Relaxed structures from a DFT study of these cases:
- an O vacancy near the interface of amorphous Al2O3 on amorphous InGaZn4O7
- an O vacancy with added H near the interface of amorphous Al2O3 on amorphous InGaZn4O7

They can include metastable forms and reference structures, such as a clean host or a free molecule. Learned potentials proposed many of the starting structures, and made any amorphous part.

A periodic cell (Al52Ga11HIn11O154Zn44, charge +3), relaxed in r2SCAN:
273
Lattice="11 0 0 0 11 0 0 0 25.5228" pbc="T T T"
Al 3.661 1.348 0.014
Zn 3.538 4.331 0.067
Zn 0.603 1.342 0.227
O 5.483 3.801 0.174
O 8.62 7.745 0.196
Al 10.705 4.547 0.35
Zn 2.254 6.964 0.413
Zn 5.131 8.626 0.417
Ga 6.672 0.48 0.525
Zn 10.542 7.862 0.563
O 7.064 9.717 0.557
In 7.613 5.817 0.711
O 3.242 8.825 0.804
Zn 8.618 2.323 1.389
O 2.999 5.569 1.429
O 6.038 7.197 1.447
O 3.931 1.902 1.666
O 10.43 1.576 1.803
O 6.879 1.376 2.106
O 7.762 3.984 2.063
O 10.861 4.45 2.139
O 0.905 7.587 2.118
In 7.764 8.453 2.135
In 5.704 3.202 2.268
Zn 4.464 6.519 2.368
Zn 1.359 5.665 2.577
O 8.701 6.592 2.564
Zn 2.39 8.91 2.636
Zn 10.686 10.895 2.71
O 9.564 9.35 2.946
Ga 3.048 0.983 3.012
O 1.665 10.701 2.973
Zn 0.317 2.763 3.186
O 4.88 4.89 3.308
In 8.942 4.816 3.642
Zn 10.519 7.7 3.554
O 3.813 7.917 3.607
O 6.973 9.635 3.63
O 4.388 0.002 3.784
Zn 6.303 0.652 3.838
O 2.156 2.438 3.803
O 5.468 2.53 4.361
O 1.959 5.49 4.438
Zn 5.276 8.996 4.396
In 3.433 3.862 4.635
Ga 8.662 10.072 4.58
O 10.288 0.223 4.727
O 10.195 3.391 4.721
Zn 5.742 5.801 4.798
O 0.956 8.455 4.848
O 9.953 6.361 5.02
Zn 1.07 10.419 5.016
Zn 2.618 7.319 5.058
O 7.682 0.502 5.326
O 7.562 5.051 5.263
O 6.37 7.437 5.515
Zn 4.261 0.566 5.659
In 0.379 4.875 5.724
Ga 8.149 6.923 5.849
O 8.937 8.719 5.807
Zn 9.423 1.611 5.887
O 2.399 0.27 6.141
In 6.431 3.304 6.141
O 4.636 4.715 6.059
O 5.063 9.816 6.154
O 1.803 3.599 6.64
In 10.789 8.064 6.587
O 3.247 7.784 6.808
Zn 6.618 10.887 6.848
O 5.356 1.538 6.989
Zn 1.464 1.679 6.96
O 8.184 2.513 7.132
Zn 5.29 8.195 7.157
O 0.596 6.234 7.376
Zn 2.784 9.655 7.365
O 10.679 1.483 7.584
O 8.712 6.952 7.683
O 0.805 9.454 7.671
Zn 4.643 5.179 7.931
O 6.226 4.116 8.192
Zn 2.329 6.891 8.224
O 6.701 9.789 8.415
Zn 4.188 1.292 8.508
Zn 9.705 2.92 8.483
Ga 1.927 3.889 8.483
O 5.534 6.845 8.479
Zn 6.97 2.386 8.692
Zn 7.25 5.755 8.693
Zn 0.042 10.882 8.701
Zn 10.244 5.819 8.803
O 2.526 2.196 8.917
O 3.76 10.423 8.877
In 8.274 8.617 8.984
O 3.083 5.162 9.088
O 8.762 4.599 9.204
O 0.323 4.048 9.352
O 9.457 10.182 9.665
O 5.656 1.556 9.858
O 2.467 7.716 9.902
Zn 5.595 10.374 10.009
O 8.581 2.173 10.111
O 10.484 7.168 10.168
O 7.475 7.187 10.292
Zn 5.466 7.41 10.334
O 1.009 0.087 10.4
In 2.743 9.735 10.626
Ga 8.511 0.425 10.672
Ga 8.323 3.904 10.875
In 2.105 1.805 10.959
Ga 1.078 7.381 11.026
Zn 3.49 5.296 11.075
O 4.706 8.988 11.147
Ga 5.407 2.601 11.321
Zn 0.231 4.45 11.282
O 7.058 10.569 11.302
O 6.613 4.022 11.474
Zn 8.981 7.008 11.454
O 3.734 3.383 11.629
O 3.525 0.489 11.673
Zn 10.758 9.964 11.669
O 9.436 5.065 11.82
O 1.562 5.751 11.937
O 4.891 6.334 11.902
O 1.276 8.876 12.048
O 0.601 2.717 12.114
O 9.497 0.365 12.265
O 9.279 8.662 12.487
Zn 6.388 5.595 12.82
Zn 4.371 8.238 12.876
Zn 7.757 9.848 12.883
O 5.686 1.702 13.023
Ga 10.127 1.907 12.992
Al 4.158 0.607 13.299
O 8.592 2.934 13.27
Zn 4.199 3.445 13.731
Al 1.76 5.956 13.718
Zn 9.16 4.886 13.76
O 7.918 6.489 13.882
O 2.994 7.191 13.868
Zn 9.727 7.726 14.027
O 4.411 10.067 14.024
Ga 7.001 2.515 14.075
Zn 1.548 2.703 14.086
O 3.234 1.789 14.173
O 6.105 4.195 14.308
O 10.884 4.271 14.345
O 0.134 1.341 14.388
O 2.651 4.502 14.359
O 0.374 6.877 14.46
O 5.463 7.753 14.689
O 7.135 9.705 14.708
Al 3.886 7.148 15.324
Al 7.235 7.638 15.308
Al 5.189 9.486 15.487
O 7.351 1.572 15.662
H 0.953 8.799 15.799
O 9.049 7.964 15.912
O 9.456 10.63 15.929
Al 10.538 1.021 15.967
Al 10.774 3.866 16.017
Al 7.652 10.847 15.967
Al 5.969 4.677 16.077
O 4.614 3.256 16.187
Al 2.965 4.301 16.212
O 4.399 5.694 16.213
Al 0.421 6.593 16.179
O 1.451 3.234 16.341
O 2.062 6.064 16.403
O 3.615 8.571 16.414
O 9.721 2.548 16.475
O 6.96 6.268 16.47
O 5.314 10.988 16.625
O 10.183 5.444 16.74
O 0.658 8.502 16.688
O 7.514 4.006 16.837
O 6.41 8.725 16.824
Al 9.827 9.196 16.871
O 0.698 0.605 17.134
Al 4.863 1.728 17.06
Al 7.948 2.344 17.326
Al 8.465 5.377 17.508
Al 1.631 1.962 17.615
Al 2.408 8.761 17.705
O 7.68 10.895 17.784
O 3.309 1.479 17.917
Al 3.515 6.086 17.852
Al 6.436 7.356 18.028
O 3.109 4.419 18.108
Al 6.073 10.16 18.136
O 6.212 2.255 18.158
O 5.093 6.35 18.619
O 2.545 7.301 18.641
O 9.642 9.377 18.599
O 7.842 6.544 18.745
O 9.03 1.817 18.767
O 2.34 10.076 18.79
O 1.031 2.849 19.012
O 9.183 4.431 18.998
Al 9.025 0.083 19.219
O 5.909 8.72 19.176
Al 3.403 0.393 19.34
Al 10.239 3.027 19.299
O 5.146 0.125 19.412
Al 5.806 2.961 19.715
Al 2.549 4.051 19.779
O 1.164 5.324 20.026
Al 10.03 8.346 20.003
O 6.545 4.532 20.09
O 0.759 8.418 20.132
O 3.998 2.897 20.19
Al 8.31 5.487 20.193
O 10.688 0.27 20.285
Al 5.304 5.761 20.279
Al 1.983 7.016 20.363
Al 1.166 10.139 20.431
O 9.617 6.753 20.502
O 7.823 10.851 20.514
O 3.63 5.445 20.678
Al 5.032 8.526 20.691
O 2.446 0.358 20.824
Al 6.181 0.271 20.981
O 3.304 8.269 21.029
O 10.481 3.077 21.061
O 6.056 2.016 21.184
O 5.89 7.068 21.291
Al 0.499 4.516 21.447
O 9.358 9.043 21.463
Al 10.788 1.427 21.729
O 5.338 9.891 21.705
Al 4.457 2.522 21.918
O 2.103 3.803 21.934
O 8.338 5.519 22.029
O 1.826 6.601 22.15
Al 9.067 7.281 22.178
Al 8.494 10.439 22.181
O 0.907 10.06 22.394
O 9.268 1.097 22.523
Al 3.284 5.287 22.538
Al 2.379 0.27 22.623
O 4.041 1.047 22.761
O 4.744 4.035 22.82
Al 2.986 8.012 22.811
O 1.131 1.605 22.925
O 6.888 0.251 22.952
O 10.735 4.878 22.997
O 7.676 7.848 23.079
O 4.22 6.767 23.203
Al 6.009 7.159 23.179
O 10.47 7.521 23.273
O 7.553 3.336 23.415
Al 8.913 4.583 23.385
Al 5.098 10.475 23.429
Al 7.925 1.615 23.545
Al 10.713 9.28 23.534
O 3.265 9.792 23.503
Al 1.663 3.238 23.735
Al 0.808 6.346 23.697
O 9.045 9.895 23.836
Al 6.048 4.161 24.055
O 2.264 5.032 24.066
O 5.771 8.815 24.12
O 6.564 5.813 24.273
O 1.933 7.841 24.257
Al 7.774 8.859 24.566
O 3.074 2.704 24.662
O 5.08 0.372 25.089
O 0.43 3.146 25.079
Al 2.163 9.556 25.066
O 9.082 4.691 25.159
O 0.344 9.517 25.211
O 8.05 1.424 25.264
O 2.211 0.323 25.459
O 0.356 6.126 25.456

A periodic cell (Al52Ga11HIn11O154Zn44, charge +3), relaxed in r2SCAN:
273
Lattice="11 0 0 0 11 0 0 0 25.5228" pbc="T T T"
Al 3.664 1.36 0.009
Zn 3.539 4.335 0.053
Zn 0.612 1.351 0.223
O 5.479 3.79 0.165
O 8.635 7.766 0.212
Al 10.72 4.558 0.338
Zn 2.285 6.96 0.379
Zn 5.14 8.643 0.416
Ga 6.677 0.499 0.513
Zn 10.565 7.875 0.543
O 7.073 9.736 0.563
In 7.631 5.838 0.706
O 3.248 8.828 0.796
Zn 8.628 2.345 1.379
O 3.013 5.578 1.427
O 6.052 7.215 1.454
O 3.934 1.922 1.663
O 10.438 1.595 1.807
O 6.883 1.395 2.099
O 7.77 4.006 2.064
O 10.874 4.466 2.131
O 0.904 7.6 2.119
In 7.774 8.473 2.14
In 5.71 3.218 2.26
Zn 4.476 6.532 2.364
Zn 1.369 5.687 2.571
O 8.719 6.616 2.584
Zn 2.39 8.913 2.623
Zn 10.689 10.918 2.716
Ga 3.051 0.994 3
O 9.568 9.375 2.966
O 1.671 10.71 2.978
Zn 0.331 2.788 3.184
O 4.901 4.909 3.316
In 8.955 4.833 3.647
Zn 10.521 7.71 3.551
O 3.816 7.924 3.611
O 6.976 9.64 3.648
O 4.4 0.015 3.769
Zn 6.321 0.657 3.82
O 2.167 2.45 3.808
O 5.465 2.537 4.369
O 1.965 5.499 4.442
Zn 5.261 9.023 4.395
In 3.449 3.881 4.624
Ga 8.674 10.084 4.594
O 10.3 0.242 4.746
O 10.216 3.415 4.729
Zn 5.752 5.827 4.816
O 0.977 8.469 4.849
O 9.966 6.38 5.04
Zn 1.092 10.435 5.005
Zn 2.634 7.324 5.07
O 7.681 0.511 5.333
O 7.572 5.068 5.27
O 6.391 7.46 5.537
Zn 4.279 0.628 5.629
In 0.394 4.896 5.746
O 8.96 8.741 5.829
Zn 9.432 1.617 5.899
Ga 8.175 6.944 5.861
O 2.418 0.307 6.125
In 6.441 3.325 6.139
O 4.638 4.73 6.069
O 5.002 9.829 6.162
In 10.822 8.091 6.59
O 1.804 3.611 6.678
O 3.266 7.762 6.833
Zn 6.596 10.882 6.831
Zn 1.45 1.692 6.937
O 5.369 1.551 6.997
O 8.206 2.538 7.129
Zn 5.327 8.198 7.166
Zn 2.862 9.674 7.299
O 0.606 6.262 7.402
O 10.693 1.47 7.625
O 8.727 6.971 7.702
O 0.873 9.463 7.675
Zn 4.628 5.173 7.953
O 6.227 4.12 8.192
Zn 2.342 6.906 8.262
O 6.698 9.738 8.366
Zn 4.195 1.321 8.515
Zn 9.72 2.94 8.483
Ga 1.934 3.879 8.524
O 5.535 6.833 8.49
Zn 6.981 2.396 8.682
Zn 7.256 5.766 8.671
Zn 0.089 10.863 8.714
Zn 10.252 5.858 8.83
O 3.804 10.43 8.861
O 2.507 2.17 8.962
In 8.288 8.629 9.008
O 3.076 5.167 9.141
O 8.768 4.629 9.199
O 0.312 4.062 9.352
O 9.475 10.21 9.669
O 5.678 1.551 9.849
O 2.409 7.74 9.962
Zn 5.614 10.342 9.965
O 8.587 2.203 10.107
O 10.502 7.213 10.217
O 7.496 7.189 10.303
Zn 5.491 7.354 10.354
O 1.042 10.938 10.481
In 2.831 9.708 10.592
Ga 8.513 0.462 10.669
Ga 8.331 3.939 10.865
In 2.134 1.746 11.001
Ga 1.09 7.25 11.091
Zn 3.468 5.223 11.191
O 4.738 8.943 11.159
O 7.072 10.546 11.236
Ga 5.445 2.579 11.329
Zn 0.235 4.386 11.291
O 6.637 4.007 11.501
Zn 8.978 7.011 11.498
O 3.755 3.309 11.638
Zn 10.683 9.949 11.628
O 3.562 0.434 11.684
O 9.459 5.071 11.818
O 4.899 6.291 11.915
O 1.542 5.668 11.997
O 0.622 2.663 12.103
O 1.275 8.785 12.199
O 9.472 0.408 12.271
O 9.284 8.72 12.429
Zn 7.697 9.852 12.85
Zn 6.401 5.576 12.854
Zn 4.427 8.138 12.906
O 5.768 1.667 13.015
Ga 10.149 1.915 13.019
H 1.576 8.486 13.085
Al 4.241 0.562 13.3
O 8.675 3.003 13.364
Zn 4.274 3.384 13.784
Zn 9.258 4.993 13.771
O 2.832 7.169 13.781
Al 1.585 5.797 13.89
O 7.886 6.53 13.851
O 4.423 10.018 14.014
Ga 7.062 2.522 14.093
Zn 1.648 2.619 14.141
Zn 9.59 7.912 14.086
O 3.328 1.715 14.209
O 6.117 4.176 14.327
O 0.072 4.399 14.299
O 2.737 4.412 14.33
O 0.197 6.956 14.346
O 0.175 1.347 14.398
O 5.317 7.707 14.712
O 7.202 9.613 14.669
Al 3.643 7.107 15.309
Al 7.136 7.685 15.295
O 7.364 1.513 15.645
Al 4.951 9.43 15.585
O 9.496 10.618 15.948
Al 7.698 10.77 15.934
Al 10.544 1.033 15.979
Al 10.824 3.922 15.973
O 1.924 6.045 16.035
O 8.961 7.998 15.956
Al 5.947 4.698 16.09
Al 0.301 6.758 16.101
O 4.611 3.288 16.225
Al 2.946 4.349 16.206
O 1.467 3.237 16.333
O 4.329 5.736 16.266
O 9.736 2.603 16.39
O 3.45 8.571 16.364
O 6.921 6.279 16.452
O 10.144 5.465 16.644
O 5.199 10.972 16.637
O 7.496 4.007 16.826
O 6.283 8.72 16.802
O 0.511 8.35 16.902
Al 9.912 9.16 16.898
Al 4.836 1.727 17.062
O 0.674 0.654 17.179
Al 7.943 2.338 17.279
Al 8.485 5.373 17.468
Al 1.63 1.992 17.631
Al 2.158 8.699 17.623
O 7.637 10.869 17.745
O 3.294 1.491 17.939
Al 3.654 6.085 17.962
Al 6.483 7.364 18.025
O 6.213 2.236 18.143
O 3.037 4.482 18.086
Al 6.039 10.15 18.109
O 2.549 7.256 18.578
O 9.592 9.407 18.62
O 9.04 1.805 18.695
O 5.199 6.325 18.682
O 7.895 6.544 18.709
O 2.272 10.023 18.741
O 1.038 2.88 19.023
O 9.209 4.428 18.966
Al 8.997 0.076 19.186
O 5.976 8.716 19.185
Al 3.368 0.3 19.272
Al 10.238 3.014 19.277
O 5.115 0.087 19.399
Al 5.826 2.965 19.695
Al 2.535 4.068 19.771
O 1.162 5.338 20.03
Al 10.018 8.349 19.983
O 6.595 4.518 20.103
O 0.751 8.41 20.129
O 4.025 2.972 20.166
Al 8.345 5.484 20.168
O 10.678 0.287 20.275
Al 5.353 5.735 20.349
Al 1.985 7.025 20.328
Al 1.145 10.14 20.382
O 9.626 6.755 20.503
O 7.815 10.881 20.505
O 3.644 5.478 20.659
Al 5.061 8.519 20.679
O 2.448 0.338 20.777
Al 6.161 0.267 20.948
O 10.464 3.08 21.046
O 3.325 8.269 20.995
O 6.048 2.008 21.159
O 5.92 7.072 21.317
Al 0.49 4.514 21.431
O 9.343 9.043 21.456
Al 10.784 1.43 21.714
O 5.355 9.883 21.703
Al 4.456 2.539 21.884
O 2.108 3.815 21.917
O 8.35 5.52 22.021
O 1.841 6.619 22.136
Al 9.068 7.286 22.172
Al 8.49 10.454 22.165
O 0.908 10.067 22.373
O 9.27 1.107 22.521
Al 3.283 5.308 22.522
Al 2.384 0.271 22.573
O 4.039 1.059 22.725
O 4.755 4.052 22.798
Al 2.991 8.027 22.782
O 1.141 1.611 22.898
O 6.888 0.261 22.959
O 10.748 4.878 22.992
O 7.692 7.835 23.109
O 4.225 6.785 23.198
Al 6.015 7.173 23.196
O 10.475 7.528 23.266
O 7.556 3.346 23.415
Al 8.923 4.587 23.375
Al 5.108 10.491 23.416
Al 7.927 1.623 23.54
Al 10.716 9.292 23.512
O 3.269 9.809 23.488
Al 1.667 3.242 23.715
Al 0.817 6.36 23.678
O 9.049 9.907 23.825
Al 6.048 4.167 24.049
O 2.274 5.04 24.054
O 5.782 8.831 24.124
O 1.944 7.855 24.242
O 6.554 5.819 24.291
O 3.075 2.708 24.647
Al 7.788 8.875 24.568
O 5.083 0.389 25.08
O 0.438 3.151 25.069
Al 2.171 9.568 25.051
O 9.094 4.705 25.153
O 0.352 9.531 25.193
O 8.061 1.44 25.263
O 0.376 6.136 25.445
O 2.219 0.328 25.487

A periodic cell (Al52Ga11HIn11O154Zn44, charge +3), relaxed in r2SCAN:
273
Lattice="11 0 0 0 11 0 0 0 25.5228" pbc="T T T"
Al 3.658 1.348 0.026
Zn 3.543 4.337 0.059
Zn 0.603 1.347 0.221
O 5.484 3.8 0.171
O 8.62 7.753 0.198
Al 10.707 4.552 0.342
Zn 2.265 6.963 0.394
Zn 5.134 8.633 0.416
Ga 6.67 0.487 0.523
Zn 10.548 7.872 0.546
O 7.058 9.723 0.558
In 7.617 5.826 0.703
O 3.244 8.828 0.795
Zn 8.62 2.328 1.387
O 3.005 5.578 1.424
O 6.045 7.203 1.451
O 3.942 1.895 1.679
O 10.432 1.583 1.802
O 6.882 1.382 2.105
O 7.766 3.996 2.057
O 10.866 4.455 2.133
O 0.908 7.595 2.112
In 7.769 8.464 2.132
In 5.709 3.208 2.262
Zn 4.465 6.529 2.365
Zn 1.364 5.674 2.565
O 8.717 6.607 2.572
Zn 2.394 8.912 2.622
Zn 10.696 10.903 2.705
O 9.569 9.363 2.94
Ga 3.06 0.983 3.028
O 1.676 10.702 2.98
Zn 0.326 2.768 3.179
O 4.874 4.893 3.298
Zn 10.512 7.699 3.537
In 8.947 4.822 3.636
O 3.822 7.932 3.606
O 6.982 9.65 3.624
O 4.395 0.007 3.819
Zn 6.308 0.673 3.848
O 2.16 2.436 3.812
O 5.488 2.549 4.356
O 1.964 5.494 4.429
Zn 5.294 9.004 4.393
In 3.44 3.863 4.636
Ga 8.67 10.084 4.572
O 10.301 0.229 4.726
O 10.199 3.395 4.714
Zn 5.754 5.786 4.778
O 0.95 8.456 4.844
O 9.956 6.369 5.03
Zn 2.611 7.327 5.038
Zn 1.079 10.418 5.003
O 7.7 0.521 5.319
O 7.573 5.054 5.263
O 6.365 7.425 5.498
Zn 4.271 0.518 5.704
In 0.383 4.877 5.712
Ga 8.146 6.931 5.848
O 8.926 8.727 5.799
Zn 9.432 1.622 5.88
In 6.442 3.308 6.143
O 4.643 4.722 6.059
O 2.397 0.242 6.162
O 5.15 9.806 6.176
O 1.808 3.596 6.619
In 10.778 8.056 6.57
O 3.231 7.801 6.795
Zn 6.673 10.902 6.869
O 5.374 1.54 6.987
Zn 1.472 1.676 6.954
O 8.195 2.523 7.137
Zn 5.246 8.15 7.113
O 0.598 6.229 7.373
Zn 2.733 9.648 7.412
O 10.684 1.488 7.585
O 8.715 6.977 7.69
O 0.765 9.428 7.704
Zn 4.667 5.185 7.931
O 6.247 4.126 8.192
Zn 2.325 6.888 8.21
Zn 4.21 1.267 8.501
Zn 9.703 2.933 8.483
Ga 1.943 3.892 8.457
O 5.551 6.869 8.482
O 6.845 9.966 8.519
Zn 6.974 2.385 8.699
Zn 7.264 5.771 8.711
Zn 0.037 10.898 8.7
Zn 10.242 5.826 8.792
O 2.555 2.204 8.883
O 3.793 10.403 8.866
In 8.32 8.648 9.006
O 3.091 5.172 9.066
O 8.77 4.619 9.233
O 0.34 4.039 9.336
O 9.518 10.181 9.793
O 5.649 1.57 9.875
O 2.495 7.733 9.883
O 8.585 2.193 10.105
Zn 5.672 10.429 10.077
O 10.486 7.173 10.162
O 7.495 7.23 10.312
Zn 5.482 7.438 10.339
O 1.067 0.101 10.357
In 2.792 9.739 10.623
Ga 8.576 0.482 10.762
In 2.137 1.817 10.922
Ga 8.31 3.903 10.903
Zn 3.506 5.307 11.047
Ga 1.088 7.414 10.989
Zn 0.25 4.47 11.241
O 4.768 9.025 11.173
Ga 5.384 2.64 11.316
O 6.571 4.077 11.413
O 7.1 10.693 11.422
Zn 8.999 7.009 11.478
O 3.702 3.395 11.617
Zn 10.769 9.98 11.587
O 3.527 0.484 11.677
O 9.466 5.055 11.834
O 1.585 5.775 11.889
O 4.873 6.363 11.9
O 1.291 8.899 12.028
O 0.661 2.736 12.123
O 9.654 0.485 12.3
O 9.36 8.659 12.512
Zn 6.358 5.595 12.808
Zn 4.439 8.278 12.919
Zn 7.805 9.79 12.883
O 5.595 1.762 13.045
Ga 10.12 2.108 13.045
O 8.45 2.925 13.119
Al 4.127 0.613 13.31
Al 1.821 6.03 13.645
Zn 4.212 3.399 13.795
Zn 9.09 4.901 13.756
O 7.888 6.49 13.836
O 2.982 7.279 13.856
H 0.599 0.365 14.049
Zn 1.572 2.854 13.991
O 3.121 1.764 14.145
Ga 6.968 2.478 14.086
Zn 9.784 7.728 14.069
O 4.423 10.1 14.069
O 10.631 3.793 14.267
O 6.113 4.188 14.307
O 2.639 4.549 14.318
O 0.171 1.151 14.417
O 0.302 6.579 14.423
O 5.407 7.765 14.735
O 7.237 9.6 14.685
Al 7.221 7.674 15.282
Al 3.802 7.129 15.358
O 7.354 1.483 15.615
Al 5.034 9.462 15.593
O 9.044 7.901 15.9
Al 10.719 3.793 16.006
O 9.501 10.525 15.996
Al 7.697 10.744 15.954
Al 10.529 0.92 16.087
O 4.568 3.224 16.127
Al 5.994 4.692 16.062
Al 2.961 4.339 16.203
O 4.423 5.673 16.208
Al 0.452 6.628 16.195
O 1.432 3.261 16.295
O 2.135 6.111 16.348
O 6.971 6.268 16.445
O 3.566 8.559 16.447
O 9.707 2.435 16.454
O 10.198 5.377 16.659
O 5.226 10.98 16.663
O 7.534 3.963 16.805
O 6.412 8.766 16.827
O 0.556 8.293 16.893
Al 9.929 9.048 16.906
Al 4.817 1.724 17.063
O 0.769 0.615 17.164
Al 7.899 2.258 17.324
Al 8.478 5.361 17.476
Al 1.64 2.017 17.616
Al 2.205 8.694 17.654
O 7.644 10.984 17.762
O 3.291 1.498 17.947
Al 3.541 6.105 17.863
Al 6.459 7.373 18.022
O 6.168 2.275 18.138
O 3.096 4.434 18.09
Al 6.064 10.184 18.146
O 5.12 6.358 18.615
O 9.568 9.386 18.609
O 7.863 6.54 18.71
O 2.554 7.285 18.658
O 9.016 1.825 18.779
O 2.288 10.025 18.766
O 1.005 2.888 18.991
O 9.196 4.444 18.982
Al 9.012 0.082 19.224
O 5.943 8.731 19.183
Al 3.368 0.32 19.295
Al 10.224 3.033 19.31
O 5.12 0.119 19.419
Al 5.794 2.979 19.707
Al 2.555 4.083 19.778
O 1.161 5.328 20.036
Al 10.011 8.358 19.997
O 6.554 4.543 20.078
O 0.739 8.411 20.148
O 4.003 2.951 20.187
Al 8.314 5.495 20.176
O 10.677 0.272 20.275
Al 5.312 5.769 20.28
Al 1.979 7.027 20.359
Al 1.154 10.132 20.402
O 9.598 6.767 20.499
O 7.802 10.861 20.512
O 3.634 5.467 20.674
Al 5.034 8.534 20.683
O 2.438 0.35 20.794
Al 6.16 0.282 20.982
O 3.305 8.284 21.03
O 10.481 3.073 21.067
O 6.047 2.027 21.17
O 5.892 7.076 21.291
Al 0.502 4.509 21.449
O 9.351 9.053 21.471
Al 10.787 1.416 21.728
O 5.34 9.891 21.709
Al 4.447 2.538 21.905
O 2.11 3.808 21.938
O 8.339 5.517 22.021
O 1.832 6.607 22.151
Al 9.062 7.284 22.175
Al 8.477 10.445 22.178
O 0.896 10.075 22.383
O 9.264 1.098 22.52
Al 3.284 5.299 22.537
Al 2.378 0.271 22.593
O 4.036 1.054 22.738
O 4.744 4.043 22.82
Al 2.986 8.021 22.805
O 1.137 1.607 22.917
O 6.878 0.266 22.952
O 10.738 4.884 22.995
O 7.675 7.844 23.086
O 4.22 6.777 23.205
Al 6.006 7.165 23.178
O 10.466 7.527 23.27
O 7.553 3.341 23.414
Al 8.916 4.586 23.377
Al 5.093 10.485 23.427
Al 7.925 1.621 23.544
Al 10.701 9.291 23.516
O 3.258 9.806 23.501
Al 1.669 3.239 23.734
Al 0.806 6.355 23.69
O 9.032 9.904 23.835
Al 6.048 4.165 24.052
O 2.269 5.036 24.068
O 5.771 8.823 24.119
O 6.557 5.818 24.276
O 1.931 7.852 24.252
Al 7.77 8.864 24.565
O 3.072 2.702 24.67
O 5.076 0.381 25.086
O 0.428 3.149 25.072
Al 2.158 9.565 25.06
O 9.084 4.699 25.153
O 0.338 9.528 25.196
O 8.05 1.43 25.264
O 2.209 0.324 25.488
O 0.359 6.132 25.451
